Relaxed structures: Fm-3m CsF(100) on I4/mmm BaO2(001)

4 cells of CsF(100) on 5 of BaO2(001), with [01-1] along [120]; the film is strained by +0.7% and +0.7% in the plane and −0.1% along its normal. The learned potential PET-MAD placed the film on the substrate, for up to three pairs of terminations. DFT then relaxed up to 6 Å on each side of the interface, with the rest of the substrate held and the rest of the film rigid, and the same atoms of each slab alone.

The interface (30 Ba, 28 Cs, 28 F and 60 O atoms), relaxed in r2SCAN+rVV10:
146
Lattice="3.7904 7.5807 0 -7.5807 3.7904 0 0 0 53.76" pbc="T T F"
O -3.794 3.781 7.237
O -0.004 3.781 7.237
O -3.794 7.572 7.237
O -0.004 7.572 7.237
O 3.787 7.572 7.237
Ba -1.901 1.881 7.995
Ba -5.691 5.672 7.995
Ba -1.901 5.672 7.995
Ba 1.89 5.672 7.995
Ba -1.901 9.462 7.995
O -3.797 3.783 8.73
O -0.006 3.783 8.73
O -3.797 7.573 8.73
O -0.006 7.573 8.73
O 3.784 7.573 8.73
O -1.898 1.896 10.633
O -5.688 5.687 10.633
O -1.898 5.687 10.633
O 1.892 5.687 10.633
O -1.898 9.477 10.633
Ba -3.794 3.784 11.375
Ba -0.003 3.784 11.375
Ba -3.794 7.574 11.375
Ba -0.003 7.574 11.375
Ba 3.787 7.574 11.375
O -1.895 1.895 12.112
O -5.686 5.686 12.112
O -1.895 5.686 12.112
O 1.895 5.686 12.112
O -1.895 9.476 12.112
O 0 0 14.029
O -3.79 3.79 14.029
O 0 3.79 14.029
O -3.79 7.581 14.029
O 0 7.581 14.029
Ba -1.895 1.895 14.774
Ba -5.686 5.686 14.774
Ba -1.895 5.686 14.774
Ba 1.895 5.686 14.774
Ba -1.895 9.476 14.774
O 0 0 15.519
O -3.79 3.79 15.519
O 0 3.79 15.519
O -3.79 7.581 15.519
O 0 7.581 15.519
O -1.895 1.895 17.435
O -5.686 5.686 17.435
O -1.895 5.686 17.435
O 1.895 5.686 17.435
O -1.895 9.476 17.435
Ba 0 0 18.18
Ba -3.79 3.79 18.18
Ba 0 3.79 18.18
Ba -3.79 7.581 18.18
Ba 0 7.581 18.18
O -1.895 1.895 18.925
O -5.686 5.686 18.925
O -1.895 5.686 18.925
O 1.895 5.686 18.925
O -1.895 9.476 18.925
O 0 0 20.842
O -3.79 3.79 20.842
O 0 3.79 20.842
O -3.79 7.581 20.842
O 0 7.581 20.842
Ba -1.911 1.908 21.593
Ba -5.668 5.671 21.592
Ba -1.908 5.669 21.593
Ba 1.896 5.686 21.571
Ba -1.881 9.492 21.592
O -0.009 0.009 22.318
O -3.789 3.79 22.329
O 0.011 3.782 22.319
O -3.781 7.591 22.318
O -0.008 7.572 22.319
O 1.895 5.69 24.233
O -1.91 1.897 24.272
O -5.662 5.686 24.272
O -1.894 5.668 24.273
O -1.892 9.497 24.272
Ba -0.005 0.02 24.922
Ba 0.013 3.774 24.917
Ba -3.772 7.591 24.917
Ba -0.018 7.574 24.923
Ba -3.784 3.79 25.276
O 1.896 5.688 25.727
O -1.883 1.835 25.759
O -5.686 5.748 25.759
O -1.832 5.694 25.76
O -1.955 9.471 25.759
F -3.76 3.773 27.925
Cs -0.909 4.791 28.562
Cs -4.769 6.608 28.565
Cs 1.075 8.504 28.566
Cs -2.796 10.321 28.568
F 0.044 1.871 28.705
F -1.839 7.559 28.706
F 1.94 5.657 28.797
Cs -3.736 3.757 31.546
F -0.941 4.696 31.541
F -4.669 6.554 31.542
F 0.996 8.544 31.544
F -2.742 10.402 31.546
Cs 0.057 1.864 31.57
Cs 1.951 5.652 31.606
Cs -1.837 7.549 31.57
F 0.065 1.856 34.532
F -3.726 3.751 34.532
Cs -0.883 4.699 34.532
F 1.96 5.646 34.532
Cs -4.673 6.594 34.532
F -1.831 7.542 34.532
Cs 1.012 8.489 34.532
Cs -2.778 10.384 34.532
Cs 0.065 1.856 37.505
Cs -3.726 3.751 37.505
F -0.883 4.699 37.505
Cs 1.96 5.646 37.505
F -4.673 6.594 37.505
Cs -1.831 7.542 37.505
F 1.012 8.489 37.505
F -2.778 10.384 37.505
F 0.065 1.856 40.48
F -3.726 3.751 40.48
Cs -0.883 4.699 40.48
F 1.96 5.646 40.48
Cs -4.673 6.594 40.48
F -1.831 7.542 40.48
Cs 1.012 8.489 40.48
Cs -2.778 10.384 40.48
Cs 0.073 1.864 43.46
Cs -3.717 3.759 43.46
F -0.888 4.702 43.519
Cs 1.968 5.655 43.46
F -4.679 6.597 43.519
Cs -1.822 7.55 43.46
F 1.007 8.492 43.519
F -2.783 10.388 43.519
F 0.06 1.854 46.355
F -3.73 3.75 46.355
F 1.955 5.645 46.355
F -1.835 7.54 46.355
Cs -0.885 4.699 46.459
Cs -4.675 6.594 46.459
Cs 1.01 8.489 46.459
Cs -2.78 10.384 46.459

The strained slab of Fm-3m CsF(100) alone (28 Cs and 28 F atoms), relaxed in r2SCAN+rVV10:
56
Lattice="3.7904 7.5807 0 -7.5807 3.7904 0 0 0 32" pbc="T T F"
Cs -0.871 4.686 7.033
Cs -4.658 6.591 7.038
Cs 1.014 8.476 7.032
Cs -2.767 10.384 7.045
F 0.064 1.85 7.139
F -3.719 3.745 7.144
F 1.969 5.637 7.147
F -1.821 7.534 7.141
Cs 0.077 1.867 10.047
F -0.87 4.71 9.977
F -4.665 6.601 9.977
F 1.022 8.501 9.977
F -2.769 10.396 9.981
Cs -3.71 3.755 10.053
Cs 1.977 5.652 10.058
Cs -1.813 7.543 10.051
F 0.077 1.847 13.041
F -3.713 3.742 13.041
Cs -0.87 4.69 13.041
F 1.972 5.637 13.041
Cs -4.661 6.585 13.041
F -1.818 7.532 13.041
Cs 1.025 8.48 13.041
Cs -2.766 10.375 13.041
Cs 0.077 1.847 16.015
Cs -3.713 3.742 16.015
F -0.87 4.69 16.015
Cs 1.972 5.637 16.015
F -4.661 6.585 16.015
Cs -1.818 7.532 16.015
F 1.025 8.48 16.015
F -2.766 10.375 16.015
F 0.077 1.847 18.989
F -3.713 3.742 18.989
Cs -0.87 4.69 18.989
F 1.972 5.637 18.989
Cs -4.661 6.585 18.989
F -1.818 7.532 18.989
Cs 1.025 8.48 18.989
Cs -2.766 10.375 18.989
Cs 0.085 1.855 21.97
Cs -3.705 3.75 21.97
F -0.876 4.693 22.029
Cs 1.981 5.646 21.97
F -4.666 6.588 22.029
Cs -1.81 7.541 21.97
F 1.019 8.483 22.029
F -2.771 10.379 22.029
F 0.073 1.845 24.864
F -3.718 3.741 24.864
F 1.968 5.636 24.864
F -1.823 7.531 24.864
Cs -0.872 4.69 24.968
Cs -4.663 6.585 24.968
Cs 1.023 8.48 24.968
Cs -2.768 10.376 24.968
